Relaxed point defects in La3Al (P63/mmc)

Each is one defect in a periodic cell, named by the atoms that it adds and removes. Nearby atoms may have rearranged, and its site needn't be the most stable one. Unless it was free, the lattice is the bulk crystal's, which may come from another functional.

As in place of one Al atom (Al11AsLa36), relaxed in r2SCAN:
48
Lattice="0 0 -10.8807 0 -12.5531 0 -10.8713 6.2766 0" pbc="T T T"
La -3.633 -8.563 -9.521
As 0 -8.369 -9.521
La -8.887 -5.142 -9.521
La -5.599 -5.136 -9.521
La -1.649 -5.125 -9.521
La -7.238 -2.286 -9.521
La 0 -2.28 -9.521
Al -3.624 -2.092 -9.521
La -5.273 1.14 -9.521
La -1.985 1.135 -9.521
La -9.223 1.151 -9.521
Al -7.248 4.184 -9.521
La 0 -10.251 -6.857
La -1.63 -7.427 -6.857
La -9.241 -1.151 -6.857
Al -3.617 -10.457 -6.808
La -8.878 -7.401 -6.802
La -5.594 -7.44 -6.802
Al -7.255 -4.18 -6.808
Al 0 -4.193 -6.808
La -3.601 -3.988 -6.802
La -5.277 -1.164 -6.802
La -1.993 -1.124 -6.802
La -7.27 2.288 -6.802
La -1.985 -11.388 -4.08
La -3.607 -8.578 -4.08
Al 0 -8.369 -4.08
La -8.887 -5.111 -4.08
La -5.603 -5.134 -4.08
La -1.622 -5.14 -4.08
La -7.265 -2.302 -4.08
La 0 -2.286 -4.08
Al -3.624 -2.092 -4.08
La -9.249 1.136 -4.08
La -5.268 1.143 -4.08
Al -7.248 4.184 -4.08
Al -3.617 -10.457 -1.352
La -8.878 -7.401 -1.358
La -5.594 -7.44 -1.358
Al -7.255 -4.18 -1.352
Al 0 -4.193 -1.352
La -3.601 -3.988 -1.358
La -5.277 -1.164 -1.358
La -1.993 -1.124 -1.358
La -7.27 2.288 -1.358
La 0 -10.251 -1.303
La -1.63 -7.427 -1.303
La -9.241 -1.151 -1.303
